Relaxed structures: P42/mnm ZnF2(101) on P212121 BaSiO3(001)

1 cell of ZnF2(101) on 1 of BaSiO3(001), with [010] along [100]; the film is strained by −1.0% and −2.4% in the plane and +1.9% along its normal. The learned potential PET-MAD placed the film on the substrate, for up to three pairs of terminations. DFT then relaxed up to 6 Å on each side of the interface, with the rest of the substrate held and the rest of the film rigid, and the same atoms of each slab alone.

The interface (6 Ba, 28 F, 18 O, 6 Si and 14 Zn atoms), relaxed in r2SCAN+rVV10:
72
Lattice="4.5694 0 0 0 5.5765 0 0 0 50.4" pbc="T T F"
O 3.473 2.272 7.42
Ba 1.258 3.793 7.71
O 3.467 5.154 8.207
Si 3.771 1.128 8.477
O 0.84 1.173 8.857
O 3.126 1.515 9.986
Si 1.502 1.656 10.305
O 1.205 3.227 10.494
Ba 3.545 4.535 11.16
O 1.159 0.664 11.51
O 3.412 3.43 13.544
Ba 1.054 1.756 13.867
O 3.398 0.448 14.455
Si 3.098 4.471 14.718
O 1.476 4.358 15.087
O 3.761 4.007 16.176
Si 0.814 3.893 16.545
O 1.114 2.341 16.808
Ba 3.339 1.032 17.395
O 1.127 4.935 17.719
O 3.491 2.117 19.805
Ba 1.238 3.742 20.035
O 3.447 5.078 20.562
Si 3.757 1.024 20.942
O 0.791 1.049 21.393
O 3.074 1.411 22.414
Si 1.472 1.65 22.8
O 1.267 3.24 22.814
Ba 3.625 4.408 23.393
O 1.064 0.778 24.076
F 3.862 2.771 25.451
F 3.404 5.498 25.664
Zn 0.435 1.122 25.937
Zn 2.697 3.913 26.552
F 1.669 2.257 27.034
F 1.149 5.009 27
F 4.014 1.002 28.077
F 3.539 3.759 28.277
Zn 2.626 2.096 28.931
Zn 0.352 5.009 28.917
F 1.283 3.342 29.722
F 1.739 0.529 29.76
F 3.602 2.05 30.753
F 4.019 4.838 30.752
Zn 2.669 0.457 31.581
Zn 0.384 3.246 31.581
F 1.32 1.656 32.41
F 1.733 4.442 32.41
F 3.602 0.326 33.407
F 4.019 3.114 33.406
Zn 0.384 1.523 34.234
Zn 2.669 4.31 34.235
F 1.733 2.719 35.064
F 1.32 5.509 35.064
F 4.019 1.391 36.06
F 3.602 4.179 36.061
Zn 2.669 2.587 36.889
Zn 0.384 5.376 36.888
F 1.733 0.995 37.718
F 1.32 3.786 37.718
F 3.59 2.491 38.717
F 4.034 5.282 38.718
Zn 0.352 3.687 39.55
Zn 2.702 0.898 39.55
F 1.293 2.071 40.291
F 1.764 4.858 40.292
F 3.574 0.788 41.435
F 4.052 3.577 41.435
Zn 0.528 1.923 42.146
Zn 2.53 4.712 42.149
F 1.274 0.358 42.967
F 1.782 3.146 42.969

The strained slab of P42/mnm ZnF2(101) alone (28 F and 14 Zn atoms), relaxed in r2SCAN+rVV10:
42
Lattice="4.5694 0 0 0 5.5765 0 0 0 30.72" pbc="T T F"
F 4.074 2.698 6.627
F 3.559 5.486 6.629
Zn 0.248 1.129 7.447
Zn 2.816 3.915 7.448
F 1.776 2.255 8.158
F 1.292 5.048 8.158
F 4.056 0.978 9.306
F 3.58 3.764 9.303
Zn 2.644 2.145 10.046
Zn 0.423 4.934 10.043
F 1.758 0.548 10.876
F 1.312 3.338 10.875
F 3.61 2.05 11.878
F 4.027 4.838 11.877
Zn 2.676 0.457 12.705
Zn 0.391 3.246 12.705
F 1.327 1.656 13.534
F 1.74 4.442 13.535
F 3.61 0.327 14.532
F 4.027 3.114 14.531
Zn 0.391 1.523 15.359
Zn 2.676 4.31 15.359
F 1.74 2.719 16.189
F 1.327 5.509 16.188
F 4.027 1.391 17.185
F 3.61 4.18 17.186
Zn 2.676 2.587 18.013
Zn 0.391 5.376 18.013
F 1.74 0.995 18.843
F 1.327 3.786 18.842
F 3.597 2.492 19.842
F 4.041 5.282 19.842
Zn 2.709 0.898 20.675
Zn 0.359 3.687 20.674
F 1.3 2.071 21.416
F 1.771 4.858 21.417
F 3.581 0.788 22.559
F 4.059 3.577 22.56
Zn 0.535 1.923 23.27
Zn 2.538 4.712 23.274
F 1.282 0.358 24.092
F 1.789 3.146 24.093
